Relaxed surfaces of Mo2VSi (P42/mmc)

Miller indices refer to the conventional cell with roughly a = 4.8 Å, c = 4.8 Å. A slab's termination, or an adsorbate's site, needn't be the most stable one. Unless it was free, the lattice is the bulk crystal's, which may come from another functional.

A (211) slab (16 Mo, 8 Si and 8 V atoms), relaxed in RPBE:
32
Lattice="6.8577 0 0 0.1613 8.4302 0 0 0 21.5667" pbc="T T F"
V 2.812 3.426 7.535
Mo 0.878 7.497 7.525
Mo 0.212 2.19 7.794
Si 5.382 4.218 7.845
Mo 3.593 6.325 7.797
Si 5.279 8.382 7.885
Mo 2.511 0.534 8.319
V 1.132 4.748 8.366
Mo 4.314 2.057 9.246
V 6.253 6.308 9.279
Mo 3.62 4.899 9.748
Mo 0.05 0.676 9.759
Si 1.819 2.72 9.84
Si 1.942 6.948 9.837
Mo 6.118 3.441 10.321
V 4.537 7.654 10.358
V 2.643 0.642 11.209
Mo 1.062 4.855 11.245
Si 5.238 1.348 11.73
Si 5.361 5.576 11.726
Mo 3.561 3.397 11.819
Mo 0.273 7.62 11.808
V 0.927 1.988 12.288
Mo 2.866 6.239 12.32
V 6.048 3.548 13.2
Mo 4.669 7.762 13.247
Si 1.798 4.078 13.722
Si 2.062 8.344 13.682
Mo 3.588 1.971 13.769
Mo 6.968 6.106 13.773
Mo 6.302 0.799 14.042
V 4.368 4.87 14.031

A (211) slab with N added as an adsorbate (16 Mo, 1 N, 8 Si and 8 V atoms), relaxed in RPBE with the first 16 atoms held:
33
Lattice="6.8577 0 0 0.1613 8.4302 0 0 0 21.5667" pbc="T T F"
V 2.812 3.426 6.285
Mo 0.878 7.497 6.275
Mo 0.212 2.19 6.544
Mo 3.593 6.325 6.547
Si 5.382 4.218 6.595
Si 5.279 8.382 6.635
Mo 2.511 0.534 7.069
V 1.132 4.748 7.116
Mo 4.314 2.057 7.996
V 6.253 6.308 8.029
Mo 0.05 0.676 8.509
Mo 3.62 4.899 8.498
Si 1.819 2.72 8.59
Si 1.942 6.948 8.587
Mo 6.118 3.441 9.071
V 4.537 7.654 9.108
V 2.628 0.617 9.971
Mo 1.061 4.863 9.999
Si 5.224 1.317 10.461
Si 5.343 5.571 10.509
Mo 3.552 3.391 10.556
Mo 0.257 7.619 10.576
V 0.936 1.982 10.987
Mo 2.857 6.247 11.096
V 6.128 3.523 11.902
Mo 4.632 7.748 12.01
Si 1.832 4.089 12.446
Si 1.976 8.349 12.445
Mo 6.974 6.149 12.514
Mo 3.541 1.926 12.555
Mo 6.225 1.022 12.869
V 4.392 4.609 12.936
N 5.136 2.804 13.449

A (211) slab with N added as an adsorbate (16 Mo, 1 N, 8 Si and 8 V atoms), relaxed in RPBE with the first 16 atoms held:
33
Lattice="6.8577 0 0 0.1613 8.4302 0 0 0 21.5667" pbc="T T F"
V 2.812 3.426 6.285
Mo 0.878 7.497 6.275
Mo 0.212 2.19 6.544
Mo 3.593 6.325 6.547
Si 5.382 4.218 6.595
Si 5.279 8.382 6.635
Mo 2.511 0.534 7.069
V 1.132 4.748 7.116
Mo 4.314 2.057 7.996
V 6.253 6.308 8.029
Mo 0.05 0.676 8.509
Mo 3.62 4.899 8.498
Si 1.819 2.72 8.59
Si 1.942 6.948 8.587
Mo 6.118 3.441 9.071
V 4.537 7.654 9.108
V 2.666 0.635 9.953
Mo 1.059 4.859 9.995
Si 5.235 1.33 10.477
Si 5.354 5.568 10.469
Mo 3.556 3.393 10.565
Mo 0.254 7.618 10.589
V 0.922 2.011 11.005
Mo 2.879 6.256 11.051
V 6.058 3.523 11.905
Mo 4.669 7.767 12.119
Si 2.052 8.375 12.383
Mo 3.604 1.953 12.501
Si 1.805 4.04 12.463
Mo 6.945 5.986 12.592
Mo 6.405 1.024 12.8
V 4.294 5.011 12.885
N 5.28 6.436 13.549

A (210) slab (32 Mo, 16 Si and 16 V atoms), relaxed in RPBE:
64
Lattice="4.7917 0 0 0 21.9394 0 0 0 23.3558" pbc="T T F"
Si 0 19.616 7.524
Mo 0 13.353 8.032
Mo 0 2.406 8.075
Si 2.396 12.075 8.338
Mo 2.396 20.14 8.344
Si 2.396 1.133 8.394
Mo 2.396 3.753 8.364
Mo 2.396 9.207 8.448
Mo 2.396 14.736 8.377
V 1.3 6.557 8.574
V 3.492 6.557 8.574
V 1.227 17.595 8.56
V 3.565 17.595 8.56
Mo 0 0.059 8.889
Mo 0 11.117 8.991
Si 0 4.422 9.538
Si 0 15.382 9.508
Mo 0 8.784 9.879
Mo 0 19.79 10.118
Mo 2.396 10.408 10.543
Mo 2.396 15.879 10.545
Mo 2.396 21.379 10.519
V 1.198 2.185 10.589
V 3.593 2.185 10.589
Mo 2.396 4.884 10.566
Si 2.396 7.708 10.646
V 1.204 13.145 10.577
V 3.588 13.145 10.577
Si 2.396 18.675 10.65
Mo 0 6.621 11.131
Mo 0 17.571 11.153
Si 0 0.038 11.67
Si 0 10.932 11.685
Mo 0 4.349 12.225
Mo 0 15.338 12.203
Si 2.396 3.262 12.709
Si 2.396 14.234 12.706
Mo 2.396 0.561 12.813
Mo 2.396 6.086 12.79
V 1.198 8.785 12.767
V 3.593 8.785 12.767
Mo 2.396 11.53 12.837
Mo 2.396 17.03 12.811
V 1.204 19.764 12.779
V 3.588 19.764 12.779
Mo 0 13.119 13.238
Mo 0 2.186 13.476
Si 0 6.548 13.818
Si 0 17.527 13.848
Mo 0 21.792 14.365
Mo 0 10.911 14.467
V 1.3 4.412 14.782
V 3.492 4.412 14.782
V 1.227 15.314 14.796
V 3.565 15.314 14.796
Mo 2.396 1.762 14.908
Mo 2.396 7.217 14.992
Si 2.396 9.837 14.962
Mo 2.396 12.769 15.011
Mo 2.396 18.174 14.979
Si 2.396 20.834 15.017
Mo 0 8.563 15.281
Mo 0 19.556 15.323
Si 0 13.293 15.832

A (210) slab with N added as an adsorbate (64 Mo, 1 N, 32 Si and 32 V atoms), relaxed in RPBE with the first 70 atoms held:
129
Lattice="9.5835 0 0 0 21.9394 0 0 0 23.3558" pbc="T T F"
Si 0 19.616 6.274
Si 4.792 19.616 6.274
Mo 0 2.406 6.825
Mo 4.792 2.406 6.825
Mo 0 13.353 6.782
Mo 4.792 13.353 6.782
Si 2.396 1.133 7.144
Si 7.188 1.133 7.144
Mo 2.396 3.753 7.114
Mo 7.188 3.753 7.114
Si 2.396 12.075 7.088
Si 7.188 12.075 7.088
Mo 2.396 14.736 7.127
Mo 7.188 14.736 7.127
Mo 2.396 20.14 7.094
Mo 7.188 20.14 7.094
Mo 2.396 9.207 7.198
Mo 7.188 9.207 7.198
V 1.3 6.557 7.324
V 3.492 6.557 7.324
V 6.092 6.557 7.324
V 8.283 6.557 7.324
V 1.227 17.595 7.31
V 3.565 17.595 7.31
V 6.019 17.595 7.31
V 8.356 17.595 7.31
Mo 0 0.059 7.639
Mo 4.792 0.059 7.639
Mo 0 11.117 7.741
Mo 4.792 11.117 7.741
Si 0 4.422 8.288
Si 4.792 4.422 8.288
Si 0 15.382 8.258
Si 4.792 15.382 8.258
Mo 0 8.784 8.629
Mo 4.792 8.784 8.629
Mo 0 19.79 8.868
Mo 4.792 19.79 8.868
V 1.198 2.185 9.339
V 3.593 2.185 9.339
V 5.99 2.185 9.339
V 8.385 2.185 9.339
Mo 2.396 4.884 9.316
Mo 7.188 4.884 9.316
Mo 2.396 10.408 9.293
Mo 7.188 10.408 9.293
V 1.204 13.145 9.327
V 3.588 13.145 9.327
V 5.995 13.145 9.327
V 8.38 13.145 9.327
Mo 2.396 15.879 9.295
Mo 7.188 15.879 9.295
Mo 2.396 21.379 9.269
Mo 7.188 21.379 9.269
Si 2.396 7.708 9.396
Si 7.188 7.708 9.396
Si 2.396 18.675 9.4
Si 7.188 18.675 9.4
Mo 0 6.621 9.881
Mo 4.792 6.621 9.881
Mo 0 17.571 9.903
Mo 4.792 17.571 9.903
Si 0 0.038 10.42
Si 4.792 0.038 10.42
Si 0 10.932 10.435
Si 4.792 10.932 10.435
Mo 0 4.349 10.975
Mo 4.792 4.349 10.975
Mo 0 15.338 10.953
Mo 4.792 15.338 10.953
Si 7.188 3.248 11.446
Si 2.396 3.283 11.496
Mo 2.396 6.069 11.547
Mo 7.188 6.097 11.52
V 1.195 8.77 11.529
V 3.597 8.77 11.53
V 5.99 8.788 11.511
V 8.386 8.788 11.511
Si 2.396 14.227 11.457
Si 7.188 14.231 11.455
V 1.203 19.765 11.528
V 3.588 19.765 11.528
V 5.996 19.761 11.528
V 8.38 19.761 11.528
Mo 2.396 0.569 11.57
Mo 7.188 0.555 11.564
Mo 2.396 11.522 11.589
Mo 7.188 11.531 11.584
Mo 2.396 17.027 11.562
Mo 7.188 17.028 11.561
Mo 4.794 13.116 11.986
Mo 9.582 13.116 11.986
Mo 0 2.178 12.224
Mo 4.792 2.177 12.224
Si 4.803 6.541 12.558
Si 9.572 6.542 12.558
Si 0 17.526 12.601
Si 4.792 17.526 12.601
Mo 4.799 21.786 13.114
Mo 9.577 21.786 13.115
Mo 0.002 10.907 13.222
Mo 4.791 10.907 13.221
V 6.141 4.407 13.522
V 8.233 4.407 13.522
V 1.225 15.308 13.545
V 3.567 15.308 13.545
V 6.017 15.308 13.544
V 8.358 15.308 13.544
Mo 2.396 1.775 13.646
V 1.191 4.445 13.584
V 3.599 4.445 13.585
Mo 7.187 1.743 13.663
Mo 7.188 7.208 13.723
Si 2.396 9.806 13.721
Si 7.188 9.836 13.703
Mo 2.396 18.177 13.725
Mo 7.188 18.166 13.73
Mo 2.396 12.755 13.76
Mo 7.188 12.762 13.763
Si 2.396 20.839 13.764
Si 7.188 20.825 13.769
Mo 2.396 7.136 13.869
Mo 4.797 8.566 14.025
Mo 9.579 8.566 14.024
Mo 0.001 19.552 14.076
Mo 4.791 19.552 14.076
Si -0.001 13.288 14.58
Si 4.793 13.287 14.581
N 2.395 5.364 14.716

A (210) slab with N added as an adsorbate (64 Mo, 1 N, 32 Si and 32 V atoms), relaxed in RPBE with the first 70 atoms held:
129
Lattice="9.5835 0 0 0 21.9394 0 0 0 23.3558" pbc="T T F"
Si 0 19.616 6.274
Si 4.792 19.616 6.274
Mo 0 2.406 6.825
Mo 4.792 2.406 6.825
Mo 0 13.353 6.782
Mo 4.792 13.353 6.782
Si 2.396 1.133 7.144
Si 7.188 1.133 7.144
Mo 2.396 3.753 7.114
Mo 7.188 3.753 7.114
Si 2.396 12.075 7.088
Si 7.188 12.075 7.088
Mo 2.396 14.736 7.127
Mo 7.188 14.736 7.127
Mo 2.396 20.14 7.094
Mo 7.188 20.14 7.094
Mo 2.396 9.207 7.198
Mo 7.188 9.207 7.198
V 1.3 6.557 7.324
V 3.492 6.557 7.324
V 6.092 6.557 7.324
V 8.283 6.557 7.324
V 1.227 17.595 7.31
V 3.565 17.595 7.31
V 6.019 17.595 7.31
V 8.356 17.595 7.31
Mo 0 0.059 7.639
Mo 4.792 0.059 7.639
Mo 0 11.117 7.741
Mo 4.792 11.117 7.741
Si 0 4.422 8.288
Si 4.792 4.422 8.288
Si 0 15.382 8.258
Si 4.792 15.382 8.258
Mo 0 8.784 8.629
Mo 4.792 8.784 8.629
Mo 0 19.79 8.868
Mo 4.792 19.79 8.868
V 1.198 2.185 9.339
V 3.593 2.185 9.339
V 5.99 2.185 9.339
V 8.385 2.185 9.339
Mo 2.396 4.884 9.316
Mo 7.188 4.884 9.316
Mo 2.396 10.408 9.293
Mo 7.188 10.408 9.293
V 1.204 13.145 9.327
V 3.588 13.145 9.327
V 5.995 13.145 9.327
V 8.38 13.145 9.327
Mo 2.396 15.879 9.295
Mo 7.188 15.879 9.295
Mo 2.396 21.379 9.269
Mo 7.188 21.379 9.269
Si 2.396 7.708 9.396
Si 7.188 7.708 9.396
Si 2.396 18.675 9.4
Si 7.188 18.675 9.4
Mo 0 6.621 9.881
Mo 4.792 6.621 9.881
Mo 0 17.571 9.903
Mo 4.792 17.571 9.903
Si 0 0.038 10.42
Si 4.792 0.038 10.42
Si 0 10.932 10.435
Si 4.792 10.932 10.435
Mo 0 4.349 10.975
Mo 4.792 4.349 10.975
Mo 0 15.338 10.953
Mo 4.792 15.338 10.953
Si 7.188 3.247 11.45
Si 2.396 3.254 11.467
Mo 7.188 6.091 11.532
V 1.198 8.78 11.512
V 3.594 8.78 11.512
V 5.986 8.79 11.518
V 8.389 8.79 11.518
Si 2.396 14.233 11.457
Si 7.188 14.234 11.456
V 1.203 19.766 11.528
V 3.589 19.766 11.528
V 5.996 19.762 11.526
V 8.379 19.762 11.526
Mo 7.188 0.549 11.564
Mo 2.396 0.557 11.557
Mo 2.396 6.077 11.552
Mo 2.396 11.534 11.585
Mo 7.188 11.534 11.583
Mo 2.396 17.03 11.561
Mo 7.188 17.029 11.561
Mo 4.793 13.12 11.986
Mo 9.582 13.12 11.986
Mo 0.005 2.176 12.2
Mo 4.787 2.176 12.2
Si 0.001 6.523 12.596
Si 4.791 6.523 12.596
Si 0 17.53 12.602
Si 4.792 17.53 12.602
Mo -0.001 21.788 13.112
Mo 4.792 21.788 13.112
Mo 0.001 10.913 13.218
Mo 4.791 10.913 13.218
V 6.15 4.413 13.542
V 8.225 4.413 13.542
V 1.224 15.314 13.544
V 3.567 15.314 13.544
V 6.016 15.315 13.544
V 8.359 15.315 13.544
V 1.16 4.297 13.556
V 3.632 4.297 13.556
Mo 7.188 1.726 13.66
Mo 7.188 7.225 13.739
Mo 2.396 7.256 13.692
Si 7.188 9.848 13.708
Si 2.396 9.851 13.703
Mo 2.396 18.18 13.726
Mo 7.188 18.175 13.725
Mo 2.396 1.746 13.753
Mo 2.396 12.771 13.763
Mo 7.188 12.769 13.763
Si 2.396 20.843 13.762
Si 7.188 20.83 13.769
Mo 4.808 8.578 14.024
Mo 9.567 8.578 14.024
Mo 0.002 19.555 14.08
Mo 4.79 19.555 14.08
Si -0.001 13.295 14.58
Si 4.792 13.295 14.58
N 2.396 3.509 14.715

A (112) slab (16 Mo, 8 Si and 8 V atoms), relaxed in RPBE:
32
Lattice="6.9378 0 0 0 8.4318 0 0 0 21.475" pbc="T T F"
Mo 4.115 2.042 7.482
Mo 6.292 6.258 7.482
Si 1.664 1.177 7.83
Si 1.805 5.393 7.83
V 0.016 3.301 7.882
V 3.453 7.517 7.882
Mo 5.929 0.663 8.281
Mo 4.478 4.879 8.281
Mo 2.653 3.329 9.217
Mo 0.816 7.545 9.217
V 3.469 0.553 9.703
V 0 4.769 9.703
Si 5.239 2.678 9.788
Si 5.168 6.894 9.788
Mo 0.897 1.952 10.283
Mo 2.572 6.168 10.283
Mo 6.041 0.509 11.192
Mo 4.366 4.724 11.192
Si 1.77 3.998 11.687
Si 1.699 8.214 11.687
V 3.469 1.908 11.772
V 0 6.124 11.772
Mo 6.122 3.347 12.258
Mo 4.285 7.563 12.258
Mo 1.009 1.797 13.194
Mo 2.46 6.013 13.194
Si 5.274 1.284 13.645
V 3.484 3.376 13.593
Si 5.133 5.5 13.645
V 6.922 7.592 13.593
Mo 2.823 0.418 13.993
Mo 0.646 4.634 13.993

A (112) slab with N added as an adsorbate (16 Mo, 1 N, 8 Si and 8 V atoms), relaxed in RPBE with the first 16 atoms held:
33
Lattice="6.9378 0 0 0 8.4318 0 0 0 21.475" pbc="T T F"
Mo 4.115 2.042 6.232
Mo 6.292 6.258 6.232
Si 1.664 1.177 6.58
V 0.016 3.301 6.632
Si 1.805 5.393 6.58
V 3.453 7.517 6.632
Mo 5.929 0.663 7.031
Mo 4.478 4.879 7.031
Mo 2.653 3.329 7.967
Mo 0.816 7.545 7.967
V 3.469 0.553 8.453
Si 5.239 2.678 8.538
V 0 4.769 8.453
Si 5.168 6.894 8.538
Mo 0.897 1.952 9.033
Mo 2.572 6.168 9.033
Mo 6.044 0.511 9.946
Mo 4.372 4.723 9.95
Si 1.76 4.022 10.418
Si 1.709 8.223 10.42
V 3.448 1.91 10.534
V 6.935 6.152 10.517
Mo 6.131 3.349 10.993
Mo 4.288 7.543 10.994
Mo 2.457 6.046 11.924
Mo 1.005 1.767 11.993
V 0.027 7.595 12.34
Si 5.248 1.276 12.359
Si 5.173 5.487 12.39
V 3.39 3.441 12.501
Mo 2.853 0.31 12.774
Mo 0.707 4.504 12.836
N 1.88 2.967 13.441
